Relaxed crystal structures

ZnCN2 (R-3m), relaxed in r2SCAN:
{"group": "R-3m", "cell": {"a": 3.239, "c": 13.996}, "sites": [["Zn", "3a", 0, 0, 0], ["C", "3b", 0, 0, 0.5], ["N", "6c", 0, 0, 0.4125]]}
